Relaxed point defects in Pb4HfTi3O12 (I4mm)

Each is one defect in a periodic cell, named by the atoms that it adds and removes. Nearby atoms may have rearranged, and its site needn't be the most stable one. Unless it was free, the lattice is the bulk crystal's, which may come from another functional.

O in place of one Ti atom (Hf4O49Pb16Ti11, charge -3, atomic moments summing to 0.9 μB), loosely relaxed in r2SCAN:
80
Lattice="-7.8724 7.8724 0 7.8724 7.8724 0 0 7.8724 -8.5682" pbc="T T T"
Ti -3.973 11.829 -8.471
Ti 4.034 11.824 -8.382
Ti 3.915 15.74 -8.399
Ti -3.904 15.744 -8.325
Hf 0.006 15.806 -8.264
Ti 0.015 19.733 -8.337
Hf 0.018 7.896 -8.19
O 2.18 11.875 -8.061
O -4.025 13.786 -8.06
O 4.082 13.816 -8.05
O -2.211 11.775 -7.966
O 0.045 13.808 -7.964
O -2.023 15.709 -8.003
O 2.04 15.742 -8.027
O -5.836 15.863 -7.953
O 5.86 15.891 -7.965
O -3.852 17.745 -7.983
O 3.846 17.747 -8.017
O -0.009 17.822 -7.997
O 1.945 19.716 -8.027
O -1.919 19.715 -7.883
O -0.004 21.633 -7.891
O 0.025 9.971 -7.518
Pb -1.773 13.51 -6.549
Pb -2.227 9.976 -6.405
Pb 2.23 9.956 -6.383
Pb 1.838 13.542 -6.442
Pb -5.766 13.694 -6.361
Pb 5.839 13.793 -6.358
Pb 2.007 17.859 -6.366
Pb -1.937 17.861 -6.313
O -0.02 7.896 -5.908
O 3.889 11.793 -5.947
O -3.97 15.82 -5.878
O -0.004 15.797 -5.895
O 3.975 15.821 -5.862
O 0.132 19.618 -5.859
O -4.102 11.77 -5.841
O 0.034 11.927 -5.72
Ti -3.9 7.873 -4.096
Ti 0.059 7.866 -4.126
Ti 3.941 7.876 -4.097
Ti -0.051 15.759 -4.105
Ti 0.013 4.041 -4.026
O 5.938 11.609 -3.973
Ti -0.003 11.807 -3.968
Hf 3.919 11.83 -3.96
O -0.157 5.955 -3.944
Hf -3.962 11.899 -3.861
O 1.931 7.904 -3.806
O -3.878 13.889 -3.771
O 4.045 13.855 -3.754
O -1.956 15.808 -3.759
O -1.972 7.983 -3.719
O 3.815 9.79 -3.707
O 0.022 9.853 -3.675
O -1.923 11.77 -3.684
O -0.03 13.816 -3.707
O 1.989 15.711 -3.703
O -3.977 9.794 -3.643
O -5.98 11.804 -3.591
O 1.902 11.871 -3.633
O 0.076 17.645 -3.641
Pb -5.886 9.67 -2.184
Pb -1.893 9.775 -2.156
Pb -1.865 6.024 -2.068
Pb 1.979 9.626 -2.149
Pb 6.113 10.115 -2.05
Pb 1.824 13.886 -2.093
Pb -1.894 13.979 -2.102
O -0.304 4.152 -2.019
O -0.036 7.82 -1.671
O 4.037 11.806 -1.715
O 3.924 7.919 -1.591
O -3.851 11.814 -1.619
O 0.031 15.502 -1.625
O -3.964 7.922 -1.536
O -0.057 11.937 -1.545
Pb 1.48 5.368 -1.382
O 0.076 2.074 -0.343

O in place of one Pb atom (Hf4O49Pb15Ti12, charge -2), loosely relaxed in r2SCAN:
80
Lattice="-7.8724 7.8724 0 7.8724 7.8724 0 0 7.8724 -8.5682" pbc="T T T"
Ti -3.885 11.825 -8.397
Ti 3.901 11.772 -8.379
Ti -3.962 15.783 -8.367
Ti 0.099 11.811 -8.282
Ti 3.99 15.723 -8.337
Ti 0 19.681 -8.325
O -0.604 9.918 -8.197
O 2.049 12.112 -8.153
Hf 0.015 15.74 -8.214
Hf 0.067 7.881 -8.148
O -5.79 15.458 -8.086
O -3.92 17.724 -8.121
O 0.865 9.9 -7.999
O -2.033 11.87 -7.951
O -3.882 13.733 -7.98
O 4.021 13.787 -7.96
O 3.952 17.714 -7.965
O -1.959 19.658 -7.983
O 1.991 19.689 -7.977
O -0.051 13.712 -7.932
O -2.028 15.747 -7.941
O 2.054 15.7 -7.94
O 5.848 15.679 -7.897
O 0.024 17.768 -7.935
O -0.031 21.582 -7.942
Pb -5.758 13.72 -6.424
Pb -2.036 13.709 -6.416
Pb 2.124 13.686 -6.409
Pb 5.839 13.688 -6.401
Pb -2.151 17.781 -6.433
Pb 2.034 17.811 -6.415
Pb -2.173 9.943 -6.29
O 3.976 11.846 -5.964
O 0.007 7.875 -5.909
O -3.959 11.758 -5.852
O -0.026 11.787 -5.904
O -3.915 15.69 -5.861
O 0.013 15.748 -5.886
O 3.934 15.763 -5.781
O 0.023 19.656 -5.824
Ti 0.004 3.933 -4.068
Ti 0.035 7.883 -4.137
Ti 3.922 7.871 -4.11
Ti 0.027 11.78 -4.15
Ti 0.005 15.729 -4.111
Ti -3.922 7.86 -4.012
Hf 3.927 11.786 -4.015
Hf -3.923 11.819 -3.881
O 0.018 5.919 -3.708
O -1.929 7.87 -3.703
O 1.967 7.868 -3.707
O 0.01 9.822 -3.703
O 3.956 9.767 -3.688
O -1.873 11.787 -3.688
O 1.908 11.803 -3.673
O 5.973 11.81 -3.67
O 0.013 13.777 -3.73
O 3.943 13.82 -3.658
O -3.929 13.85 -3.655
O -1.939 15.735 -3.718
O 1.957 15.734 -3.686
O 0.012 17.695 -3.696
O -3.906 9.769 -3.634
O -5.968 11.806 -3.62
Pb -1.875 5.948 -2.114
Pb 1.898 5.966 -2.072
Pb -6 9.744 -2.092
Pb -1.853 9.763 -2.095
Pb 1.907 9.773 -2.14
Pb 5.971 9.753 -2.121
Pb 1.904 13.842 -2.084
Pb -1.851 13.863 -2.102
O -3.91 7.844 -1.581
O 0.015 7.876 -1.611
O -3.892 11.83 -1.616
O 3.948 11.796 -1.62
O -0.007 15.737 -1.574
O 0.018 3.96 -1.489
O 3.982 7.875 -1.541
O 0.004 11.8 -1.525

O in place of one Pb atom (Hf4O49Pb15Ti12, charge -4), loosely relaxed in r2SCAN:
80
Lattice="-7.8724 7.8724 0 7.8724 7.8724 0 0 7.8724 -8.5682" pbc="T T T"
Ti -3.95 11.791 -8.397
Ti 0.053 11.795 -8.443
Ti 3.911 15.645 -8.354
Ti -3.945 15.797 -8.441
Ti -0.097 19.649 -8.348
Hf 0.073 7.937 -8.233
O 2.017 11.882 -8.248
O 3.973 13.751 -8.165
O -3.854 17.756 -8.248
O -1.99 19.733 -8.158
O -0.072 9.947 -8.063
O -5.792 15.673 -8.069
Hf -0.022 15.723 -8.147
O 5.857 15.823 -8.055
O 0.093 21.597 -8.058
O -1.987 11.812 -8.043
O -0.053 13.677 -8.006
O -3.933 13.751 -8.047
O -2.065 15.685 -8.002
O 2.028 15.814 -8
O 3.935 17.73 -7.995
O 0.063 17.771 -7.987
O 1.992 19.667 -7.992
Pb -1.999 9.939 -6.505
Pb -5.805 13.741 -6.509
Pb -2.048 13.694 -6.458
Pb 2.022 17.755 -6.479
Pb 5.966 13.828 -6.36
Pb 2.142 13.022 -6.254
Pb -2.748 17.874 -6.239
O -3.912 11.835 -5.972
O 0.062 7.935 -5.93
O -0.043 15.691 -5.913
O 3.965 15.651 -5.882
O -0.087 19.72 -5.879
O -0.062 11.839 -5.793
O 4.469 12.361 -5.848
O -3.912 15.685 -5.785
O 2.84 10.704 -5.486
Ti 0.032 7.898 -4.166
Ti -0.063 3.901 -4.122
Ti -3.961 7.803 -4.123
Ti -0.029 15.707 -4.139
Ti 3.898 7.838 -4.021
Hf 3.788 11.658 -4.034
Hf -3.955 11.779 -4.012
Ti -0.027 11.766 -4.03
O -0.033 5.924 -3.77
O -1.948 7.847 -3.771
O -3.958 9.746 -3.756
O 1.937 15.732 -3.761
O 0.002 17.68 -3.765
O 1.938 7.843 -3.68
O -0.016 9.808 -3.682
O -5.993 11.809 -3.746
O -1.924 11.791 -3.668
O -3.942 13.813 -3.663
O -0.045 13.79 -3.688
O -1.947 15.707 -3.681
O 5.94 11.75 -3.624
O 3.894 13.811 -3.617
O 4.051 9.688 -3.461
O 1.82 11.92 -3.468
Pb -1.975 5.889 -2.195
Pb -6.019 9.712 -2.191
Pb 1.813 5.935 -2.127
Pb -1.919 9.683 -2.129
Pb 5.956 9.767 -2.071
Pb 1.9 13.82 -2.075
Pb -1.89 13.851 -2.111
Pb 1.817 9.688 -2.002
O -3.938 11.802 -1.766
O 0.003 3.952 -1.645
O 3.875 7.823 -1.564
O -3.924 7.881 -1.644
O 0.011 7.903 -1.58
O -0.047 11.737 -1.556
O 3.909 11.781 -1.612
O 0.043 15.78 -1.639
Ti -3.917 11.822 -0.006

O in place of one Pb atom (Hf4O49Pb15Ti12, charge -3, atomic moments summing to 0.9 μB), loosely relaxed in r2SCAN:
80
Lattice="-7.8724 7.8724 0 7.8724 7.8724 0 0 7.8724 -8.5682" pbc="T T T"
Ti -3.936 11.823 -8.421
Ti 0.06 11.798 -8.366
Ti 3.893 11.771 -8.428
Ti 3.932 15.705 -8.383
Ti -3.967 15.774 -8.446
Ti -0.072 19.681 -8.338
Hf 0.062 7.922 -8.212
O 1.982 11.923 -8.169
Hf -0.034 15.745 -8.237
O -3.832 17.729 -8.228
O -0.102 9.932 -8.06
O 3.95 13.808 -8.109
O -5.8 15.675 -8.061
O -1.982 19.736 -8.053
O -2.017 11.812 -8.016
O -0.064 13.713 -7.983
O -3.921 13.769 -8.027
O -2.065 15.731 -7.965
O 2.011 15.74 -7.977
O 5.845 15.773 -7.991
O 3.914 17.736 -8.034
O 0.055 17.782 -8.014
O 1.993 19.71 -8.005
O 0.023 21.604 -7.976
Pb -2 9.941 -6.485
Pb -5.812 13.731 -6.46
Pb 2.021 17.809 -6.473
Pb -2.059 13.701 -6.426
Pb 2.093 13.654 -6.426
Pb 5.813 13.72 -6.416
Pb -2.364 17.66 -6.356
O 4.003 12.256 -6.052
O -0.012 7.873 -5.928
O -3.97 11.824 -5.917
O -0.061 11.823 -5.876
O -0.057 15.737 -5.899
O 3.907 15.686 -5.864
O 0.032 19.679 -5.877
O -3.815 15.642 -5.753
O 3.311 10.31 -5.55
Ti 0.007 7.877 -4.16
Ti -0.035 3.919 -4.123
Ti -3.95 7.81 -4.093
Hf 3.837 11.643 -4.108
Ti -0.009 11.775 -4.128
Ti -0.026 15.723 -4.118
Ti 3.909 7.847 -3.991
Hf -3.948 11.793 -3.957
O -0.035 5.9 -3.761
O -1.968 7.86 -3.761
O 5.913 11.741 -3.766
O 1.93 7.848 -3.703
O -3.965 9.755 -3.692
O -0.025 9.813 -3.726
O -5.993 11.805 -3.667
O -1.912 11.795 -3.686
O -0.024 13.777 -3.734
O 3.903 13.797 -3.7
O -1.944 15.745 -3.67
O 1.936 15.728 -3.739
O 0.007 17.694 -3.724
O 1.861 11.836 -3.61
O -3.948 13.821 -3.627
O 3.962 9.697 -3.339
Pb -1.964 5.883 -2.199
Pb -6.003 9.727 -2.164
Pb 1.845 5.917 -2.107
Pb -1.913 9.721 -2.145
Pb 1.847 9.741 -2.079
Pb 5.991 9.761 -2.058
Pb -1.87 13.815 -2.088
Pb 1.898 13.788 -2.136
O -3.937 11.822 -1.654
O -0.048 3.964 -1.582
O -3.931 7.833 -1.649
O 3.901 7.796 -1.572
O -0.032 7.881 -1.637
O 3.927 11.859 -1.635
O 0.007 15.748 -1.626
O -0.045 11.821 -1.547

Hf in place of one O atom (Hf5O47Pb16Ti12, charge +2), loosely relaxed in r2SCAN:
80
Lattice="-7.8724 7.8724 0 7.8724 7.8724 0 0 7.8724 -8.5682" pbc="T T T"
Ti -3.885 11.814 -8.46
Ti 0.016 11.855 -8.409
Ti -3.947 15.713 -8.367
Ti 3.919 15.787 -8.355
Hf -0.011 15.858 -8.325
Hf 0.02 7.919 -8.196
Ti 3.911 11.858 -8.194
O 1.933 11.819 -8.051
O -1.96 11.9 -8.081
O -0.038 9.948 -8.045
O -3.948 13.776 -7.983
O 0.034 13.806 -8.035
O 3.812 13.836 -7.995
O 5.853 15.631 -8.003
O -2.044 15.782 -8.013
O 1.997 15.98 -8.046
O -3.894 17.748 -7.983
O 4.07 17.76 -8.016
O 2.108 19.61 -7.971
O -5.806 15.83 -7.941
O -1.986 19.896 -7.877
Ti 0.203 19.802 -7.793
O 0.215 21.657 -7.801
Pb 1.933 13.754 -6.452
Pb 2.017 9.933 -6.421
Pb -1.979 10.006 -6.387
Pb -1.973 13.711 -6.43
Pb -5.633 13.822 -6.266
Pb 5.749 13.902 -6.282
Pb -2.164 17.69 -6.311
Pb 2.33 17.798 -6.245
O 3.855 11.805 -6.004
O 3.887 15.755 -5.974
O -0.041 15.939 -6.03
O 0.04 7.903 -5.941
O -0.13 11.823 -5.937
O -3.921 15.774 -5.86
O 0.06 19.469 -5.86
O -3.746 11.764 -5.767
Ti 0.057 7.86 -4.158
Ti 3.781 15.649 -4.19
Ti 0.017 15.75 -4.235
Ti 0.072 3.88 -4.055
Ti 3.922 7.895 -4.074
Ti -0.008 11.785 -4.145
Hf 3.879 11.833 -4.018
O -1.938 7.698 -3.901
O -0.041 13.85 -3.936
O 3.951 13.831 -3.87
O 1.926 15.834 -3.92
O 0.085 5.839 -3.811
O 1.983 7.827 -3.751
O 0.035 9.782 -3.804
Hf -3.829 11.789 -3.78
O 1.863 11.794 -3.768
O 5.961 11.774 -3.758
O -1.952 15.842 -3.751
O -3.871 9.696 -3.713
O 3.906 9.787 -3.724
O -3.856 13.846 -3.672
O 0.017 17.695 -3.658
O -5.865 11.732 -3.646
O -1.757 11.756 -3.35
Pb -1.85 5.753 -2.197
Pb -2.141 9.052 -2.25
Pb 5.962 9.886 -2.155
Pb 1.868 5.956 -2.111
Pb -5.994 9.66 -2.122
Pb 1.861 9.769 -2.13
Pb -1.942 14.304 -2.084
Pb 1.427 13.481 -1.884
O 0.005 7.765 -1.736
O 3.949 11.813 -1.687
O -0.025 4.003 -1.639
O -3.942 7.831 -1.601
O 3.969 7.901 -1.581
O 0.009 15.654 -1.617
O -3.634 11.748 -1.512
Hf -1.496 11.474 -1.206
O -0.305 10.123 -0.052

Hf in place of one O atom (Hf5O47Pb16Ti12, charge +4), loosely relaxed in r2SCAN:
80
Lattice="-7.8724 7.8724 0 7.8724 7.8724 0 0 7.8724 -8.5682" pbc="T T T"
Ti -3.846 11.722 -8.523
Ti -3.915 15.746 -8.468
Ti -0.041 19.633 -8.451
Hf 0.017 7.886 -8.394
Ti 4.013 15.754 -8.391
Hf -0.049 15.744 -8.273
Ti 0.032 11.741 -8.239
Ti 3.941 11.676 -8.221
O -3.907 13.739 -8.198
O 2.018 15.801 -8.208
O 1.987 19.593 -8.238
O -1.961 11.761 -8.061
O -0.03 13.72 -8.069
O 3.897 13.828 -8.121
O -1.993 19.685 -8.061
O 0.006 21.585 -8.115
O 1.982 11.911 -8.014
O -5.82 15.724 -8.003
O -3.948 17.683 -7.959
O 3.99 17.716 -8.036
O -2.091 15.759 -7.87
O 5.899 15.752 -7.915
O -0.085 17.785 -7.95
O 0.034 9.843 -7.82
Pb -5.789 13.506 -6.956
Pb 2.069 17.712 -6.484
Pb -2.055 9.907 -6.383
Pb -2.009 13.641 -6.41
Pb 5.884 13.691 -6.411
Pb -1.922 17.771 -6.359
Pb 2.078 13.718 -6.322
Pb 1.99 9.58 -6.138
O -3.869 11.855 -5.981
O 3.999 11.923 -6.03
O 0.094 15.763 -5.972
O -0.099 11.91 -5.9
O 3.799 15.765 -5.935
O -0.123 19.751 -5.915
O 0.563 7.714 -5.372
O -4.576 15.561 -5.289
Hf 1.88 6.412 -4.322
Ti -0.015 3.928 -4.152
Ti 0.076 15.758 -4.168
Ti -4.01 7.896 -4.149
Ti 0.005 11.868 -4.121
Hf -3.933 11.821 -4.026
Hf 3.934 11.836 -4.044
O -5.978 12.155 -3.97
O -1.855 15.713 -3.859
O -2.107 7.858 -3.842
O -4.042 9.833 -3.758
O -0.101 9.921 -3.782
O 1.9 11.825 -3.775
O 0.063 17.777 -3.826
Ti 4.207 7.984 -3.692
Ti -0.299 8.081 -3.721
O 3.983 9.824 -3.737
O -1.943 11.946 -3.687
O 5.99 11.907 -3.695
O 0.042 13.82 -3.731
O 3.866 13.858 -3.713
O 1.947 15.757 -3.726
O 0.04 5.988 -3.559
O -4.115 13.876 -3.491
Pb 1.948 13.768 -2.203
Pb -1.944 5.893 -2.073
Pb 1.946 9.542 -2.118
Pb -5.914 9.731 -2.085
Pb -1.788 13.74 -2.055
Pb -2.062 9.992 -1.968
Pb 6.163 9.987 -2.049
O -0.258 8.047 -1.69
O 4.051 11.778 -1.726
O -0.001 15.872 -1.736
O -3.92 7.981 -1.646
O 4.11 7.967 -1.634
O -0.137 11.782 -1.645
O 0.066 3.805 -1.471
O -4.045 11.752 -1.524
Pb 2.096 5.66 -1.317

Hf in place of one O atom (Hf5O47Pb16Ti12, charge +6), loosely relaxed in r2SCAN:
80
Lattice="-7.8724 7.8724 0 7.8724 7.8724 0 0 7.8724 -8.5682" pbc="T T T"
Ti -3.777 11.806 -8.471
Ti -0.026 11.788 -8.446
Ti -3.948 15.721 -8.385
Ti 3.92 15.763 -8.393
Hf -0.011 7.846 -8.281
Hf -0.008 15.712 -8.27
O 0.001 9.824 -8.073
Ti 3.706 11.799 -8.123
O 0.001 13.76 -8.077
O -2.023 15.978 -8.053
O -1.905 11.799 -8.045
O 1.838 11.803 -8.01
O -3.775 13.758 -7.989
O -5.869 15.477 -8.037
O 5.835 15.539 -8.039
O 1.999 16.014 -8.046
O -4.147 17.676 -7.95
O 4.08 17.734 -7.997
O 3.729 13.81 -7.947
O 2.218 19.7 -7.936
O -2.263 19.674 -7.74
Ti 0.463 19.712 -7.702
Pb 1.915 9.84 -6.362
Pb -1.97 9.929 -6.376
Pb -1.971 13.651 -6.359
Pb 1.933 13.747 -6.348
Pb 5.628 13.839 -6.299
Pb -2.236 17.643 -6.299
Pb -5.472 13.857 -6.203
Pb 2.384 17.621 -6.218
O 0.013 7.644 -6.027
O 0.022 15.976 -6.035
O -0.11 11.8 -5.904
O 3.638 11.815 -5.949
O -3.971 15.739 -5.892
O 3.898 15.752 -5.887
O 0.108 19.668 -5.893
O -3.586 11.815 -5.712
Ti 0.03 7.8 -4.23
Ti 0.041 15.815 -4.236
Ti -3.98 7.836 -4.084
Ti 3.877 7.914 -4.09
Ti 0.026 11.807 -4.145
Ti 0.072 3.934 -4.038
Hf 3.859 11.804 -3.976
O -0.011 9.744 -3.882
O -0.013 13.864 -3.893
O -1.948 7.729 -3.817
O 1.958 7.802 -3.802
O 3.861 9.782 -3.751
Hf -3.801 11.803 -3.766
O 5.96 11.807 -3.806
O 1.96 15.803 -3.797
O -1.944 15.888 -3.83
O 0.064 17.753 -3.754
O 0.06 5.856 -3.747
O -3.839 9.741 -3.694
O 3.858 13.831 -3.745
O -3.835 13.874 -3.695
O -5.846 11.81 -3.622
O 1.797 11.808 -3.545
O -1.66 11.807 -3.141
Pb -1.881 5.808 -2.158
Pb -1.934 9.223 -2.181
Pb 5.997 9.936 -2.158
Pb -1.941 14.414 -2.218
Pb 1.89 5.969 -2.108
Pb 1.853 9.665 -2.121
Pb -5.992 9.766 -2.101
Pb 1.881 13.95 -2.134
O -0.029 3.921 -1.667
O -0.005 7.854 -1.692
O 4.024 11.811 -1.682
O -0.01 15.772 -1.701
O -3.929 7.83 -1.614
O 3.953 7.903 -1.622
O -3.639 11.818 -1.393
Hf -1.6 11.851 -1.035
O -0.184 10.505 -0.222
O -0.215 13.24 -0.125

Hf in place of one O atom (Hf5O47Pb16Ti12, charge +3, atomic moments summing to 0.9 μB), loosely relaxed in r2SCAN:
80
Lattice="-7.8724 7.8724 0 7.8724 7.8724 0 0 7.8724 -8.5682" pbc="T T T"
Ti -3.87 11.814 -8.468
Ti -0.005 11.853 -8.412
Ti -3.945 15.712 -8.376
Ti 3.92 15.793 -8.363
Hf -0.014 15.854 -8.335
Hf 0.014 7.915 -8.195
Ti 3.84 11.866 -8.18
O -1.954 11.894 -8.087
O -0.022 9.945 -8.039
O 1.935 11.821 -8.043
O -3.941 13.774 -7.989
O 0.036 13.808 -8.039
O 3.788 13.833 -7.994
O 5.85 15.625 -8.011
O -2.045 15.798 -8.024
O 1.993 15.982 -8.039
O -3.918 17.75 -7.982
O 4.072 17.758 -8.019
O 2.124 19.609 -7.965
O -5.807 15.81 -7.927
O -2.002 19.908 -7.915
Ti 0.26 19.798 -7.775
O 0.204 21.643 -7.802
Pb 2.004 9.9 -6.407
Pb -1.981 9.988 -6.382
Pb -1.978 13.719 -6.429
Pb 1.913 13.798 -6.438
Pb -5.623 13.863 -6.254
Pb 5.741 13.893 -6.294
Pb -2.182 17.687 -6.324
Pb 2.34 17.77 -6.239
O 3.876 11.805 -6.02
O 3.88 15.751 -5.971
O -0.041 15.932 -6.031
O 0.05 7.905 -5.938
O -0.152 11.819 -5.922
O -3.916 15.773 -5.859
O 0.069 19.472 -5.871
O -3.719 11.762 -5.764
Ti 0.057 7.863 -4.155
Ti 3.78 15.643 -4.185
Ti 0.011 15.754 -4.237
Ti 0.08 3.885 -4.062
Ti 3.931 7.892 -4.069
Ti 0 11.795 -4.148
Hf 3.883 11.827 -4.035
O -1.939 7.695 -3.907
O -0.048 13.841 -3.927
O 3.947 13.824 -3.867
O 1.922 15.819 -3.92
O 0.085 5.835 -3.815
O 1.986 7.827 -3.758
O 0.031 9.788 -3.791
Hf -3.832 11.791 -3.8
O 1.858 11.801 -3.758
O 5.969 11.774 -3.758
O -1.949 15.845 -3.757
O -3.878 9.696 -3.711
O 3.905 9.787 -3.728
O -3.85 13.844 -3.671
O 0.022 17.699 -3.671
O -5.868 11.74 -3.629
O -1.762 11.738 -3.307
Pb -2.139 9.042 -2.251
Pb -1.855 5.751 -2.203
Pb 5.968 9.886 -2.156
Pb 1.868 5.964 -2.118
Pb -5.998 9.656 -2.125
Pb 1.886 9.756 -2.136
Pb -1.93 14.306 -2.077
Pb 1.453 13.515 -1.893
O 0.005 7.77 -1.742
O 3.95 11.813 -1.69
O -0.031 3.995 -1.632
O -3.952 7.823 -1.608
O 3.954 7.908 -1.588
O 0.024 15.655 -1.615
O -3.617 11.758 -1.467
Hf -1.507 11.469 -1.196
O -0.296 10.156 -0.073

Hf in place of one O atom (Hf5O47Pb16Ti12, charge +5, atomic moments summing to 0.6 μB), loosely relaxed in r2SCAN:
80
Lattice="-7.8724 7.8724 0 7.8724 7.8724 0 0 7.8724 -8.5682" pbc="T T T"
Ti -3.818 11.722 -8.482
Ti -3.912 15.747 -8.492
Hf 0.015 7.889 -8.421
Ti 3.989 15.753 -8.401
Ti -0.076 19.635 -8.401
Hf -0.026 15.738 -8.302
Ti 0.046 11.733 -8.242
Ti 3.933 11.661 -8.205
O -3.909 13.744 -8.212
O 1.983 19.571 -8.234
O -1.949 11.763 -8.079
O -0.021 13.714 -8.063
O 3.892 13.824 -8.125
O 2.025 15.794 -8.126
O -1.999 19.685 -8.072
O 0.009 21.591 -8.116
O 1.986 11.907 -8.024
O -5.819 15.717 -8.01
O 5.891 15.749 -7.953
O -3.942 17.67 -7.959
O 3.985 17.71 -8.044
O -0.075 17.771 -7.954
O -2.077 15.751 -7.917
O 0.031 9.836 -7.825
Pb -5.784 13.522 -6.989
Pb 2.063 17.705 -6.466
Pb -2.05 9.875 -6.393
Pb -1.977 13.666 -6.425
Pb 5.862 13.716 -6.417
Pb -1.918 17.727 -6.36
Pb 2.07 13.751 -6.34
Pb 1.985 9.568 -6.126
O -3.849 11.849 -6.022
O 3.995 11.916 -6.038
O 0.055 15.752 -5.966
O -0.087 11.909 -5.9
O 3.841 15.759 -5.928
O -0.146 19.738 -5.943
O 0.58 7.708 -5.326
O -4.623 15.568 -5.225
Hf 1.87 6.352 -4.344
Ti -0.028 3.908 -4.18
Ti 0.066 15.754 -4.166
Ti -4 7.894 -4.146
Hf -3.919 11.816 -4.072
Hf 3.946 11.84 -4.062
Ti -0.005 11.875 -4.129
O -5.976 12.121 -4.029
O -1.886 15.734 -3.857
O -2.081 7.895 -3.837
O -4.032 9.836 -3.765
O -0.019 9.922 -3.765
O 1.949 15.753 -3.762
O 0.053 17.769 -3.84
Ti -0.295 8.091 -3.686
O 3.893 9.823 -3.714
O 1.904 11.839 -3.698
O -1.931 11.912 -3.674
O 5.979 11.875 -3.684
O 0.022 13.819 -3.733
O 3.895 13.858 -3.711
O 0.033 5.948 -3.566
Ti 4.198 7.994 -3.645
O -4.124 13.851 -3.494
Pb 1.963 13.828 -2.205
Pb -1.913 5.861 -2.067
Pb -5.913 9.753 -2.106
Pb -2.105 10.004 -1.961
Pb 1.913 10.004 -2.002
Pb 6.172 9.992 -2.035
Pb -1.794 13.727 -2.047
O 0.003 15.869 -1.763
O -3.933 7.99 -1.67
O -0.145 8.005 -1.721
O 4.002 11.738 -1.703
O 4.018 7.939 -1.65
O -0.097 11.741 -1.613
O 0.065 3.792 -1.476
O -4.038 11.73 -1.519
Pb 2.129 5.646 -1.321

Hf in place of one Pb atom (Hf5O48Pb15Ti12, charge +2), loosely relaxed in r2SCAN:
80
Lattice="-7.8724 7.8724 0 7.8724 7.8724 0 0 7.8724 -8.5682" pbc="T T T"
Ti 4.026 11.891 -8.546
Ti -3.961 11.783 -8.38
Ti -0.038 11.815 -8.41
Ti -3.935 15.713 -8.397
Ti 3.934 15.716 -8.367
Ti -0.024 19.676 -8.364
Hf 0.019 7.891 -8.269
Hf -0.019 15.727 -8.216
O 2.06 11.742 -8.076
O 3.95 17.724 -8.084
O -4.002 17.811 -8.069
O 1.976 19.701 -8.081
O -1.926 11.797 -7.957
O 3.951 13.735 -7.956
O -3.956 13.824 -7.953
O 2.03 15.738 -8.026
O -0.007 17.775 -8.032
O 0.218 9.935 -7.93
O 0.034 13.663 -7.858
O -2.083 15.786 -7.858
O 5.877 15.775 -7.923
O -5.817 15.984 -7.915
O -2.009 19.7 -7.948
O 0.023 21.625 -7.921
Hf 2.16 10.05 -6.862
Pb -2.086 9.848 -6.372
Pb -5.892 13.65 -6.362
Pb -2.079 13.671 -6.391
Pb 2.034 13.66 -6.366
Pb 5.918 13.781 -6.398
Pb -2.091 17.772 -6.361
Pb 2.012 17.754 -6.426
O -3.976 11.776 -6.025
O 0.04 15.785 -5.96
O 0.075 7.963 -5.89
O 3.939 15.809 -5.905
O 0.061 19.691 -5.902
O 3.463 11.339 -5.791
O 0.613 11.369 -5.79
O -4.338 16.335 -5.8
Ti -0.003 15.733 -4.184
Ti -0.005 3.917 -4.13
Ti -3.948 7.865 -4.134
Ti 0.002 7.872 -4.114
Ti 3.819 7.98 -4.092
Ti 0.113 11.672 -4.088
Hf -3.902 11.835 -4.05
O -1.837 11.825 -3.956
Hf 3.878 11.75 -3.883
O 0.072 13.774 -3.875
O -3.956 13.901 -3.936
O -1.973 15.799 -3.873
O -0.006 5.912 -3.794
O -1.968 7.857 -3.787
O 5.932 11.767 -3.831
O 3.862 13.808 -3.827
O 1.963 15.787 -3.772
O 0.021 17.71 -3.768
O -3.917 9.791 -3.717
O -5.953 11.821 -3.713
O 1.92 7.881 -3.605
O -0.018 9.797 -3.595
O 3.911 9.759 -3.386
O 1.884 11.77 -3.374
Pb -1.851 13.858 -2.286
Pb -1.884 5.965 -2.181
Pb 1.889 5.958 -2.166
Pb -5.958 9.775 -2.24
Pb 1.883 13.856 -2.15
Pb -1.91 9.723 -2.145
Pb 5.993 9.729 -2.144
Pb 1.88 9.737 -1.956
O -3.813 11.927 -1.75
O -0.021 15.726 -1.665
O -0.06 3.982 -1.597
O 3.978 7.744 -1.551
O -3.917 7.833 -1.584
O -0.125 7.762 -1.609
O 4.003 11.884 -1.588
O -0.147 11.869 -1.547
